Relaxed structures from a DFT study of the aqueous cleavage of the Y-O bond of YCl2(H2O)-OY(OH)2(H2O) (a cluster model of Y2O3) by H3PO4; 3 further explicit waters

They can include metastable forms and fragments. Learned potentials proposed many of the starting structures.

The products' complex (2 Cl, 15 H, 12 O, 1 P and 2 Y atoms, singlet), relaxed in B3LYP-D4 in a continuum of water:
32
pbc="F F F"
O -0.654 -0.2 -3.817
Y -1.459 0.225 -1.617
O -3.321 0.662 -2.455
O -1.502 -2.1 -1.208
O 0.862 -0.123 -1.189
Y 1.431 1.434 2.155
O 1.443 2.183 0.102
Cl 2.745 2.698 4.009
Cl -0.966 2.533 2.555
O -0.992 -2.135 1.369
P 0.437 -1.885 1.82
O 0.722 -3.06 2.895
O 1.48 -1.97 0.711
O 0.571 -0.546 2.573
O -2.104 0.216 0.656
O -0.769 2.431 -1.213
O 3.18 -0.033 1.439
H -1.268 -0.422 -4.536
H -4.102 0.898 -2.965
H -1.304 -2.264 -0.237
H -2.311 -2.593 -1.416
H 0.092 2.459 -0.671
H 2.19 2.696 -0.24
H 1.091 -0.856 -0.558
H 1.623 -3.039 3.257
H 0.145 -0.729 -3.97
H -1.764 -0.62 1.076
H -1.799 0.953 1.228
H -1.393 3.041 -0.793
H 1.233 0.699 -0.769
H 3.758 0.281 0.727
H 2.704 -0.838 1.083

An intermediate (2 Cl, 15 H, 12 O, 1 P and 2 Y atoms, singlet), relaxed in B3LYP-D4 in a continuum of water:
32
pbc="F F F"
O -3.188 -1.411 -0.753
Y -0.968 -0.625 -1.054
O 0.269 -2.584 -0.511
O -1.496 -1.558 -3.191
O -0.907 -0.438 1.153
Y -0.01 1.28 2.347
O 0.85 2.186 0.302
Cl 0.639 3.568 3.545
Cl -0.968 0.193 4.561
O 4.251 -0.63 1.718
P 2.723 -0.529 1.175
O 2.737 0.295 -0.114
O 1.928 0.211 2.271
O 2.303 -1.971 0.999
O -1.38 1.54 -1.081
O 1.11 -0.196 -2.089
O -1.959 2.277 1.367
H -3.705 -1.086 0.001
H 0.603 -3.109 -1.255
H -2.202 -2.216 -3.298
H -0.774 -1.843 -3.774
H 1.803 -0.044 -1.369
H 0.128 2.06 -0.371
H 1.595 1.586 0.036
H 1.073 -2.371 0.067
H -3.812 -1.498 -1.492
H -1.634 2.047 -1.865
H 4.654 0.238 1.885
H 1.144 0.586 -2.66
H -0.845 -1.281 1.625
H -1.882 2.084 0.376
H -2.077 3.235 1.45

The reactants' complex (2 Cl, 15 H, 12 O, 1 P and 2 Y atoms, singlet), relaxed in B3LYP-D4 in a continuum of water:
32
pbc="F F F"
O -0.283 2.401 0.756
Y -1.051 0.906 -0.951
O 1.147 0.487 -1.648
O -0.952 2.978 -2.144
O -0.676 -0.65 0.622
Y -0.34 -2.746 0.212
O -2.016 -2.701 -1.409
Cl 1.424 -2.758 -1.759
Cl -1.847 -4.273 1.701
O 3.487 1.372 2.672
P 2.58 0.482 1.639
O 1.156 0.727 2.14
O 2.829 1.034 0.239
O 3.025 -0.97 1.794
O -2.039 -0.351 -2.406
O -3.17 1.501 -0.026
O 1.366 -2.884 1.758
H 0.199 3.203 0.505
H 1.82 0.705 -0.913
H -0.975 2.978 -3.115
H -0.289 3.642 -1.895
H -3.921 0.889 -0.09
H -2.917 -2.99 -1.202
H -2.09 -1.78 -1.87
H 1.281 -0.465 -1.833
H 0.332 1.866 1.355
H -2.534 -0.228 -3.226
H 4.438 1.302 2.49
H -3.213 1.886 0.864
H -0.037 -0.267 1.276
H 2.039 -2.101 1.8
H 1.227 -3.195 2.665

An intermediate (2 Cl, 15 H, 12 O, 1 P and 2 Y atoms, singlet), relaxed in B3LYP-D4 in a continuum of water:
32
pbc="F F F"
O 0.235 0.442 -3.382
Y -1.162 0.184 -1.462
O -2.791 0.46 -2.729
O -1.172 -2.216 -1.327
O 1.137 -0.319 -0.551
Y 2.12 0.965 1.396
O 1.659 2.682 -0.13
Cl 3.13 2.172 3.468
Cl 4.389 0.37 0.228
O -0.988 -1.161 2.383
P 0.326 -1.873 2.119
O 0.395 -3.033 3.238
O 0.443 -2.51 0.736
O 1.532 -0.936 2.35
O -2.524 -0.276 0.433
O -0.817 2.19 -0.575
O -0.14 1.477 1.899
H -0.131 0.394 -4.279
H -3.413 0.603 -3.449
H -0.669 -2.475 -0.502
H -2.044 -2.634 -1.263
H 0.683 2.593 -0.426
H 2.197 2.782 -0.93
H 1.021 -1.249 -0.179
H 1.184 -3.596 3.169
H 1.166 0.176 -3.454
H -1.984 -0.666 1.185
H -2.979 0.494 0.807
H -1.423 2.928 -0.731
H 1.793 -0.389 -1.263
H -0.59 0.642 2.167
H -0.582 1.782 1.054

An intermediate (2 Cl, 15 H, 12 O, 1 P and 2 Y atoms, singlet), relaxed in B3LYP-D4 in a continuum of water:
32
pbc="F F F"
O 0.541 1.586 1.581
Y -1.33 0.547 0.577
O -1.025 2.166 -0.877
O -3.347 0.114 -0.594
O -0.285 -0.927 -0.773
Y 1.877 -0.687 -1.482
O 1.092 1.417 -2.063
Cl 4.279 0.09 -2.294
Cl 1.519 -2.435 -3.418
O 2.493 -2.312 0.046
P 2.624 -1.417 1.292
O 4.125 -1.541 1.869
O 1.735 -1.763 2.455
O 2.428 0.011 0.723
O -2.922 1.17 2.241
O -0.795 -1.069 2.238
O -2.124 -0.791 -2.804
H 1.341 1.033 1.318
H -1.724 2.338 -1.525
H -3.994 -0.51 -0.228
H -3.093 -0.229 -1.495
H -1.132 -0.924 3.135
H 1.689 2.169 -2.191
H 0.228 1.776 -1.612
H 4.811 -1.364 1.203
H 0.728 2.489 1.282
H -3.612 1.821 2.035
H -2.62 1.375 3.141
H 0.167 -1.348 2.339
H -0.426 -1.845 -0.493
H -1.344 -0.852 -2.195
H -1.901 -0.087 -3.431

A reactant or product on its own (2 Cl, 4 H, 5 O, 1 P and 1 Y atoms, singlet), relaxed in B3LYP-D4 in a continuum of water:
13
pbc="F F F"
O 1.797 1.854 -0.056
P 0.311 1.285 0.035
O -0.494 2.289 0.974
O -0.394 1.241 -1.279
O 0.484 -0.055 0.741
Y -0.057 -2.124 0.369
O -1.075 -1.347 -1.555
Cl -1.454 -2.862 2.376
Cl 2.078 -3.535 0.367
H -0.119 2.416 1.863
H -0.942 -0.358 -1.615
H -2.014 -1.525 -1.73
H 1.879 2.721 -0.49
